Relaxed structures: F-43m AlP(110) on P2/c GdTaO4(010)

4 cells of AlP(110) on 3 of GdTaO4(010), with [1-10] along [10-1]; the film is strained by +1.7% and −5.0% in the plane and +1.8% along its normal. The learned potential PET-MAD placed the film on the substrate, for up to three pairs of terminations. DFT then relaxed up to 6 Å on each side of the interface, with the rest of the substrate held and the rest of the film rigid, and the same atoms of each slab alone.

The interface (40 Al, 24 Gd, 96 O, 40 P and 24 Ta atoms), relaxed in r2SCAN+rVV10:
224
Lattice="5.7599 5.2896 0 -9.663 5.2896 0 0 0 53.76" pbc="T T F"
O -1.125 2.881 6.682
O -8.229 5.063 6.68
O -3.088 5.063 6.68
O 2.053 5.063 6.68
O -5.646 8.17 6.682
O -0.506 8.17 6.682
Gd 0.153 1.325 7.637
Gd -4.369 6.614 7.637
Gd 0.772 6.614 7.637
Ta -7.25 3.969 7.786
Ta -2.109 3.969 7.786
Ta 3.032 3.969 7.786
O -3.481 2.725 8.524
O 1.66 2.725 8.524
O -5.875 5.21 8.527
O -0.734 5.21 8.527
O 4.407 5.21 8.527
O -2.862 8.015 8.524
O -1.086 2.581 9.333
O -8.27 5.353 9.332
O -3.129 5.353 9.332
O 2.012 5.353 9.332
O -5.608 7.87 9.333
O -0.467 7.87 9.333
Ta -2.416 1.322 10.02
Ta -6.938 6.612 10.02
Ta -1.797 6.612 10.02
Gd -4.677 3.968 10.371
Gd 0.464 3.968 10.371
Gd -4.058 9.258 10.371
O -3.6 2.136 11.202
O 1.541 2.136 11.202
O -5.756 5.798 11.204
O -0.615 5.798 11.204
O 4.526 5.798 11.204
O -2.981 7.426 11.202
O -0.925 3.185 12.095
O -8.429 4.75 12.095
O -3.288 4.75 12.095
O 1.853 4.75 12.095
O -5.447 8.474 12.095
O -0.306 8.474 12.095
Gd 0.155 1.322 12.922
Gd -4.367 6.612 12.922
Gd 0.774 6.612 12.922
Ta -7.247 3.967 13.315
Ta -2.106 3.967 13.315
Ta 3.035 3.967 13.315
O -3.44 2.689 14.033
O 1.701 2.689 14.033
O -5.913 5.245 14.033
O -0.772 5.245 14.033
O 4.369 5.245 14.033
O -2.821 7.979 14.033
O -1.082 2.6 14.707
O -8.272 5.334 14.707
O -3.131 5.334 14.707
O 2.01 5.334 14.707
O -5.604 7.89 14.707
O -0.463 7.89 14.707
Ta -2.416 1.322 15.424
Ta -6.938 6.612 15.424
Ta -1.797 6.612 15.424
Gd -4.677 3.967 15.817
Gd 0.464 3.967 15.817
Gd -4.058 9.257 15.817
O -3.597 2.105 16.644
O 1.544 2.105 16.644
O -5.756 5.829 16.644
O -0.615 5.829 16.644
O 4.526 5.829 16.644
O -2.978 7.394 16.644
O -0.925 3.185 17.557
O -8.429 4.75 17.557
O -3.288 4.75 17.557
O 1.853 4.75 17.557
O -5.447 8.474 17.557
O -0.306 8.474 17.557
Gd 0.155 1.322 18.383
Gd -4.367 6.612 18.383
Gd 0.774 6.612 18.383
Ta -7.247 3.967 18.777
Ta -2.106 3.967 18.777
Ta 3.035 3.967 18.777
O -3.44 2.689 19.494
O 1.701 2.689 19.494
O -5.913 5.245 19.494
O -0.772 5.245 19.494
O 4.369 5.245 19.494
O -2.821 7.979 19.494
O -1.082 2.6 20.168
O -8.272 5.334 20.168
O -3.131 5.334 20.168
O 2.01 5.334 20.168
O -5.604 7.89 20.168
O -0.463 7.89 20.168
Ta -2.416 1.322 20.886
Ta -6.938 6.612 20.886
Ta -1.797 6.612 20.886
Gd -4.677 3.967 21.279
Gd 0.464 3.967 21.279
Gd -4.058 9.257 21.279
O -3.597 2.105 22.106
O 1.544 2.105 22.106
O -5.756 5.829 22.106
O -0.615 5.829 22.106
O 4.526 5.829 22.106
O -2.978 7.394 22.106
O -0.917 3.151 22.986
O -8.439 4.786 23.04
O -3.271 4.774 22.989
O -0.342 8.47 23.011
O 1.866 4.713 23.062
O -5.46 8.478 23.084
Gd 0.791 6.592 23.819
Gd 0.158 1.326 23.903
Gd -4.388 6.631 23.859
Ta -7.259 3.986 24.225
Ta -2.085 3.96 24.168
Ta 3.032 3.964 24.318
O -3.408 2.678 24.833
O -0.775 5.233 24.887
O -5.971 5.279 24.911
O 4.384 5.219 25.001
O -2.854 8.052 24.971
O 1.723 2.67 25.058
O -1.065 2.585 25.647
O -3.184 5.364 25.591
O -0.411 7.853 25.586
O 1.978 5.381 25.653
O -8.309 5.412 25.783
O -5.587 7.85 25.787
Ta -1.778 6.588 26.27
Ta -2.436 1.357 26.389
Gd -4.645 3.925 26.491
Ta -6.971 6.647 26.527
Gd 0.393 4.053 26.801
Gd -4.039 9.252 26.862
O -3.513 2.366 27.432
O -5.865 5.435 27.53
O -0.922 5.637 27.513
O -2.646 7.567 27.613
O 4.275 5.581 27.667
O 1.763 2.388 27.796
P -1.138 2.968 29.207
P 1.6 5.378 29.255
P -8.079 4.706 29.35
Al -5.837 5.35 29.427
Al 3.845 6.034 29.433
P -5.063 7.562 29.372
Al -2.755 7.708 29.458
Al 1.178 3.094 29.576
P -4.591 3.814 30.904
Al -2.2 4.094 31
Al 0.655 6.687 30.992
P -1.681 6.417 31.088
P 4.544 5.157 31.484
Al -8.591 5.389 31.5
Al -5.622 8.178 31.515
P 1.797 2.311 31.615
Al -5.3 4.689 33.122
P -1.521 3.22 33.155
P 1.364 5.858 33.157
Al -2.427 7.337 33.184
Al 0.8 3.55 33.306
P -7.612 4.324 33.305
Al 3.673 6.219 33.328
P -4.728 6.992 33.299
P 1.711 2.451 35.201
P -4.56 3.773 35.201
Al -2.249 4.119 35.2
P 4.591 5.096 35.201
Al -8.521 5.441 35.2
P -1.68 6.418 35.201
Al 0.631 6.763 35.2
Al -5.641 8.086 35.2
P -1.424 3.112 37.166
Al 0.887 3.457 37.166
P -7.696 4.434 37.166
Al -5.385 4.78 37.166
P 1.456 5.757 37.166
Al 3.767 6.102 37.166
P -4.816 7.079 37.166
Al -2.505 7.425 37.166
P 1.711 2.451 39.132
P -4.56 3.773 39.132
Al -2.249 4.119 39.132
P 4.591 5.096 39.132
Al -8.521 5.441 39.132
P -1.68 6.418 39.132
Al 0.631 6.763 39.132
Al -5.641 8.086 39.132
P -1.424 3.112 41.098
Al 0.887 3.457 41.098
P -7.696 4.434 41.098
Al -5.385 4.78 41.098
P 1.456 5.757 41.098
Al 3.767 6.102 41.098
P -4.816 7.079 41.098
Al -2.505 7.425 41.098
Al -2.259 4.137 43.034
Al -8.53 5.459 43.034
Al 0.621 6.782 43.034
Al -5.65 8.104 43.034
P 1.696 2.473 43.08
P -4.576 3.795 43.08
P 4.576 5.117 43.08
P -1.695 6.44 43.08
P -1.43 3.11 44.998
P -7.702 4.432 44.998
P 1.45 5.755 44.998
P -4.822 7.077 44.998
Al 0.882 3.451 45.105
Al -5.389 4.774 45.105
Al 3.762 6.096 45.105
Al -2.509 7.418 45.105
Al -2.512 4.424 46.574
Al -8.784 5.747 46.574
Al 0.368 7.069 46.574
Al -5.904 8.391 46.574
P 1.6 2.575 47.179
P -4.672 3.897 47.179
P 4.48 5.22 47.179
P -1.792 6.542 47.179

The strained slab of F-43m AlP(110) alone (40 Al and 40 P atoms), relaxed in r2SCAN+rVV10:
80
Lattice="5.7599 5.2896 0 -9.663 5.2896 0 0 0 32" pbc="T T F"
P -1.533 3.235 6.946
P -7.805 4.558 6.946
P 1.347 5.88 6.946
P -4.925 7.203 6.946
Al 0.635 3.753 7.548
Al -5.636 5.075 7.548
Al 3.515 6.398 7.548
Al -2.757 7.72 7.548
Al -2.245 4.104 9.027
Al -8.516 5.426 9.027
Al 0.635 6.748 9.027
Al -5.636 8.071 9.027
P 1.708 2.445 9.138
P -4.564 3.767 9.138
P 4.588 5.09 9.138
P -1.684 6.412 9.138
P -1.442 3.132 11.059
Al 0.881 3.469 11.107
P -7.713 4.455 11.059
Al -5.391 4.792 11.107
P 1.438 5.777 11.06
Al 3.761 6.114 11.108
P -4.834 7.1 11.059
Al -2.511 7.436 11.107
P 1.711 2.449 13.053
P -4.56 3.771 13.053
Al -2.249 4.116 13.052
P 4.591 5.093 13.053
Al -8.521 5.439 13.052
P -1.68 6.416 13.053
Al 0.631 6.761 13.052
Al -5.641 8.084 13.052
P -1.425 3.11 15.018
Al 0.887 3.455 15.018
P -7.696 4.432 15.018
Al -5.385 4.777 15.018
P 1.455 5.755 15.018
Al 3.767 6.1 15.018
P -4.816 7.077 15.018
Al -2.505 7.422 15.018
P 1.711 2.449 16.984
P -4.56 3.771 16.984
Al -2.249 4.116 16.984
P 4.591 5.093 16.984
Al -8.521 5.439 16.984
P -1.68 6.416 16.984
Al 0.631 6.761 16.984
Al -5.641 8.084 16.984
P -1.425 3.11 18.95
Al 0.887 3.455 18.949
P -7.696 4.432 18.95
Al -5.385 4.777 18.949
P 1.455 5.755 18.95
Al 3.767 6.1 18.949
P -4.816 7.077 18.95
Al -2.505 7.422 18.949
P 1.696 2.47 20.932
P -4.576 3.793 20.932
Al -2.259 4.135 20.886
P 4.576 5.115 20.932
Al -8.53 5.457 20.886
P -1.696 6.438 20.932
Al 0.621 6.779 20.886
Al -5.65 8.102 20.886
P -1.43 3.108 22.849
P -7.702 4.43 22.849
P 1.449 5.752 22.849
P -4.822 7.075 22.849
Al 0.882 3.449 22.956
Al -5.389 4.771 22.956
Al 3.762 6.094 22.956
Al -2.509 7.416 22.956
Al -2.512 4.422 24.426
Al -8.784 5.744 24.426
Al 0.368 7.067 24.426
Al -5.904 8.389 24.426
P 1.6 2.573 25.03
P -4.672 3.895 25.03
P 4.48 5.218 25.03
P -1.792 6.54 25.03
